Relaxed surfaces of RaTe (P63/mmc)

Miller indices refer to the conventional cell with roughly a = 5.0 Å, c = 8.7 Å. A slab's termination, or an adsorbate's site, needn't be the most stable one. Unless it was free, the lattice is the bulk crystal's, which may come from another functional.

A (11-24) slab (14 Ra and 14 Te atoms), relaxed in r2SCAN+rVV10:
28
Lattice="8.6366 0 0 0 13.2834 0 0 0 25.8015" pbc="T T F"
Te 1.178 2.703 8.027
Te 7.459 9.345 8.027
Ra 0.081 6.008 8.068
Ra 8.556 12.65 8.068
Te 5.737 0.54 9.648
Ra 4.142 3.74 9.6
Te 2.9 7.181 9.648
Ra 4.495 10.382 9.6
Te 7.123 5.394 11.137
Te 1.513 12.036 11.137
Ra 8.549 2.086 11.29
Ra 0.087 8.728 11.29
Ra 4.318 0.181 12.901
Te 2.867 3.502 12.901
Ra 4.318 6.823 12.901
Te 5.77 10.144 12.901
Ra 8.549 4.917 14.512
Ra 0.087 11.559 14.512
Te 7.123 1.61 14.664
Te 1.513 8.252 14.664
Ra 4.142 3.263 16.201
Te 5.737 6.464 16.154
Ra 4.495 9.905 16.201
Te 2.9 13.106 16.154
Ra 0.081 0.996 17.733
Ra 8.556 7.637 17.733
Te 1.178 4.3 17.775
Te 7.459 10.942 17.775

A (10-10) slab (8 Ra and 8 Te atoms), relaxed in r2SCAN+rVV10:
16
Lattice="4.9863 0 0 0 8.7747 0 0 0 31.7538" pbc="T T F"
Te 0 6.581 8.236
Ra 2.493 4.507 9.469
Ra 2.493 8.655 9.469
Te 0 2.194 10.766
Te 2.493 6.581 12.372
Ra 0 0.016 13.716
Ra 0 4.371 13.716
Te 2.493 2.194 15.162
Te 0 6.581 16.592
Ra 2.493 4.403 18.038
Ra 2.493 8.759 18.038
Te 0 2.194 19.382
Te 2.493 6.581 20.988
Ra 0 0.12 22.285
Ra 0 4.268 22.285
Te 2.493 2.194 23.517

A (10-12) slab (10 Ra and 10 Te atoms), relaxed in r2SCAN+rVV10:
20
Lattice="4.9863 0 0 0 12.312 0 0 0 29.2564" pbc="T T F"
Te 2.493 0.544 8.098
Ra 0 3.003 8.458
Ra 2.493 9.372 8.621
Te 2.493 5.79 8.906
Te 0 9.816 11.014
Ra 0 6.208 11.479
Ra 2.493 0.153 11.575
Te 0 2.683 12.063
Te 2.493 6.82 14.086
Ra 2.493 3.224 14.628
Ra 0 9.38 14.628
Te 2.493 11.941 15.171
Te 0 3.766 17.194
Ra 2.493 6.296 17.681
Ra 0 0.241 17.777
Te 0 8.945 18.242
Te 2.493 0.658 20.351
Ra 2.493 9.389 20.635
Ra 0 3.446 20.799
Te 2.493 5.905 21.158

A (20-23) slab (28 Ra and 28 Te atoms), relaxed in r2SCAN+rVV10:
56
Lattice="9.9727 0 0 2.4932 21.8131 0 0 0 28.0798" pbc="T T F"
Ra 2.494 21.485 8.343
Te 2.492 13.028 8.82
Te 7.481 12.974 8.8
Ra 5.025 15.482 8.854
Ra 9.935 15.487 8.854
Te 7.48 18.035 9.057
Te 2.493 18.203 9.057
Ra 2.489 9.732 9.845
Ra 7.464 9.698 9.86
Te 2.395 1.029 10.363
Te 7.584 1.031 10.364
Ra 4.988 3.498 10.612
Te 2.521 6.235 10.639
Te 7.454 6.215 10.649
Ra 9.979 3.673 10.718
Ra 5.105 19.208 11.317
Ra 9.857 19.206 11.322
Te 4.979 10.493 12.142
Te 9.965 10.505 12.14
Ra 2.493 13.223 12.297
Ra 7.474 13.221 12.285
Te 4.979 15.773 12.479
Te 9.976 15.769 12.483
Ra 4.983 6.986 13.192
Ra 9.976 7.044 13.184
Te 2.495 20.19 13.903
Te 7.478 20.168 13.872
Ra 2.493 0.965 14.04
Ra 7.48 0.965 14.04
Te 4.984 3.554 14.177
Te 9.974 3.575 14.208
Ra 7.476 16.699 14.896
Ra 2.496 16.757 14.888
Te 2.5 7.97 15.601
Te 7.477 7.974 15.597
Ra 4.986 10.521 15.783
Ra 9.979 10.522 15.795
Te 7.487 13.239 15.939
Te 2.501 13.25 15.938
Ra 2.374 4.535 16.763
Ra 7.595 4.537 16.758
Te 4.959 17.508 17.441
Te 9.998 17.528 17.431
Ra 7.473 20.07 17.362
Ra 2.492 20.245 17.467
Te 2.591 0.901 17.717
Te 7.375 0.899 17.715
Ra 4.99 14.011 18.234
Ra 9.988 14.046 18.22
Te 4.986 5.54 19.023
Te 9.972 5.708 19.022
Ra 2.455 8.261 19.226
Ra 7.517 8.256 19.226
Te 4.987 10.715 19.26
Te 9.971 10.769 19.28
Ra 4.986 2.259 19.737

A (20-21) slab (28 Ra and 28 Te atoms), relaxed in r2SCAN+rVV10:
56
Lattice="9.9727 0 0 2.4932 18.0729 0 0 0 30.5963" pbc="T T F"
Te 2.523 6.594 8.368
Te 7.45 6.595 8.359
Ra 2.48 17.89 8.388
Ra 4.988 4.137 9.037
Ra 9.971 4.336 9.124
Te 2.395 1.742 9.803
Te 7.576 1.752 9.83
Ra 9.972 8.341 10.039
Ra 4.989 8.291 10.077
Te 7.482 15.137 10.387
Te 2.494 15.216 10.408
Ra 5.026 12.863 11.25
Ra 9.936 12.874 11.271
Te 2.491 10.339 11.859
Te 7.484 10.312 11.882
Ra 5.099 17.055 12.138
Ra 9.862 17.059 12.15
Te 4.986 5.607 12.367
Te 9.972 5.694 12.405
Ra 2.464 3.171 13.169
Ra 7.507 3.189 13.206
Te 9.972 0.719 14.089
Te 4.986 0.78 14.138
Ra 2.51 7.477 14.2
Ra 7.464 7.464 14.237
Te 4.986 14.209 14.497
Te 9.973 14.221 14.515
Ra 2.49 11.75 15.289
Ra 7.483 11.748 15.307
Te 4.987 9.289 16.099
Te 9.972 9.277 16.081
Ra 2.509 16.034 16.359
Ra 7.463 16.021 16.396
Te 2.494 4.645 16.458
Te 7.48 4.706 16.508
Ra 9.945 2.236 17.39
Ra 5.016 2.254 17.427
Te 9.973 17.804 18.192
Te 4.987 17.891 18.229
Ra 10.084 6.439 18.447
Ra 4.874 6.443 18.459
Te 2.489 13.186 18.714
Te 7.481 13.159 18.738
Ra 4.946 10.635 19.347
Ra 10.01 10.624 19.325
Te 7.479 8.282 20.188
Te 2.491 8.361 20.209
Ra 4.983 15.207 20.519
Ra 9.974 15.157 20.557
Te 5.084 3.684 20.793
Te 9.876 3.673 20.766
Ra 7.482 1.089 21.472
Ra 2.492 1.288 21.559
Ra 7.493 5.608 22.208
Te 2.523 16.903 22.237
Te 7.449 16.904 22.228

A (10-11) slab (16 Ra and 16 Te atoms), relaxed in r2SCAN+rVV10:
32
Lattice="9.9727 0 0 2.4932 9.7797 0 0 0 31.4181" pbc="T T F"
Ra 2.508 9.548 8.373
Te 7.45 6.374 9.642
Te 2.528 6.469 9.677
Ra 5.04 3.84 9.958
Te 2.412 1.379 10.131
Ra 9.951 4.032 10.108
Te 7.591 1.355 10.17
Ra 5.107 7.856 11.789
Ra 9.849 7.89 11.802
Te 4.983 4.581 13.431
Te 9.973 4.648 13.534
Ra 2.467 1.998 13.746
Ra 7.505 2.013 13.803
Te 2.492 9.179 14.061
Te 7.478 9.233 14.132
Ra 2.531 5.975 15.681
Ra 7.442 5.957 15.737
Te 2.495 2.7 17.286
Te 7.481 2.753 17.357
Ra 9.947 0.139 17.615
Ra 5.013 0.155 17.672
Te 9.972 7.284 17.884
Te 4.989 7.351 17.987
Ra 10.097 4.043 19.616
Ra 4.866 4.076 19.629
Te 9.861 0.798 21.248
Te 5.067 0.773 21.287
Ra 9.994 7.9 21.31
Ra 4.933 8.092 21.46
Te 7.445 5.463 21.742
Te 2.522 5.558 21.776
Ra 7.465 2.385 23.045

A (0001) slab (8 Ra and 8 Te atoms), relaxed in r2SCAN+rVV10:
16
Lattice="4.9863 0 0 0 8.6366 0 0 0 33.4694" pbc="T T F"
Ra 0 8.621 8.418
Te 2.493 1.37 10.167
Te 0 5.865 10.152
Ra 2.493 4.373 12.125
Ra 0 8.564 12.535
Te 0 2.916 14.459
Te 2.493 7.172 14.615
Ra 2.493 4.271 16.655
Ra 0 0.047 16.814
Te 0 5.782 18.854
Te 2.493 1.402 19.01
Ra 2.493 4.391 20.934
Ra 0 8.582 21.345
Te 0 2.949 23.302
Te 2.493 7.09 23.317
Ra 2.493 4.334 25.052

A (10-10) slab (12 Ra and 12 Te atoms), relaxed in r2SCAN+rVV10 with the first 8 atoms held:
24
Lattice="4.9863 0 0 0 8.7747 0 0 0 40.3904" pbc="T T F"
Te 0 6.581 16.597
Ra 2.493 0 18.036
Ra 2.493 4.387 18.036
Te 0 2.194 19.475
Te 2.493 6.581 20.915
Ra 0 0 22.354
Ra 0 4.387 22.354
Te 2.493 2.194 23.794
Te 0 6.581 8.236
Ra 2.493 4.507 9.469
Ra 2.493 8.655 9.469
Te 0 2.194 10.766
Te 2.493 6.581 12.372
Ra 0 0.016 13.716
Ra 0 4.371 13.716
Te 2.493 2.194 15.162
Te 0 6.581 25.229
Ra 2.493 4.403 26.674
Ra 2.493 8.759 26.674
Te 0 2.194 28.019
Te 2.493 6.581 29.625
Ra 0 0.12 30.922
Ra 0 4.268 30.922
Te 2.493 2.194 32.154

A (11-24) slab (22 Ra and 22 Te atoms), relaxed in r2SCAN+rVV10 with the first 12 atoms held:
44
Lattice="8.6366 0 0 0 13.2834 0 0 0 32.3892" pbc="T T F"
Te 7.197 1.63 14.548
Ra 0 4.951 14.548
Te 1.439 8.272 14.548
Ra 0 11.593 14.548
Ra 4.318 3.079 16.195
Te 5.758 6.4 16.195
Ra 4.318 9.721 16.195
Te 2.879 13.042 16.195
Ra 0 1.207 17.842
Te 1.439 4.528 17.842
Ra 0 7.849 17.842
Te 7.197 11.17 17.842
Te 1.187 2.71 7.98
Te 7.45 9.352 7.98
Ra 0.073 6.014 8.076
Ra 8.564 12.656 8.076
Ra 4.14 3.736 9.598
Ra 4.496 10.377 9.598
Te 5.733 0.533 9.651
Te 2.903 7.174 9.651
Te 7.131 5.402 11.169
Te 1.505 12.044 11.169
Ra 8.571 2.104 11.25
Ra 0.065 8.745 11.25
Ra 4.324 0.143 12.896
Te 2.873 3.469 12.905
Ra 4.313 6.785 12.896
Te 5.764 10.111 12.905
Te 5.764 2.689 19.485
Ra 4.313 6.015 19.493
Te 2.873 9.331 19.485
Ra 4.324 12.657 19.493
Ra 0.065 4.055 21.139
Ra 8.571 10.696 21.139
Te 1.505 0.756 21.22
Te 7.131 7.398 21.22
Te 2.903 5.626 22.739
Te 5.733 12.267 22.739
Ra 4.496 2.423 22.791
Ra 4.14 9.064 22.791
Ra 8.564 0.145 24.314
Ra 0.073 6.786 24.314
Te 7.45 3.449 24.409
Te 1.187 10.09 24.409

A (10-12) slab (14 Ra and 14 Te atoms), relaxed in r2SCAN+rVV10 with the first 10 atoms held:
28
Lattice="4.9863 0 0 0 12.312 0 0 0 35.4116" pbc="T T F"
Ra 2.493 3.224 14.628
Ra 0 9.38 14.628
Te 2.493 11.954 15.141
Te 0 3.778 17.193
Ra 0 0.195 17.706
Ra 2.493 6.351 17.706
Te 0 8.924 18.219
Te 2.493 0.749 20.27
Ra 0 3.322 20.783
Ra 2.493 9.478 20.783
Te 2.493 0.549 8.079
Ra 0 3.007 8.455
Ra 2.493 9.376 8.61
Te 2.493 5.792 8.913
Te 0 9.819 11.004
Ra 0 6.211 11.491
Ra 2.493 0.164 11.551
Te 0 2.685 12.061
Te 2.493 6.818 14.108
Te 2.493 5.885 21.304
Te 0 10.017 23.351
Ra 2.493 0.226 23.861
Ra 0 6.491 23.921
Te 0 2.883 24.407
Te 2.493 6.911 26.498
Ra 2.493 3.326 26.801
Ra 0 9.696 26.956
Te 2.493 12.154 27.332
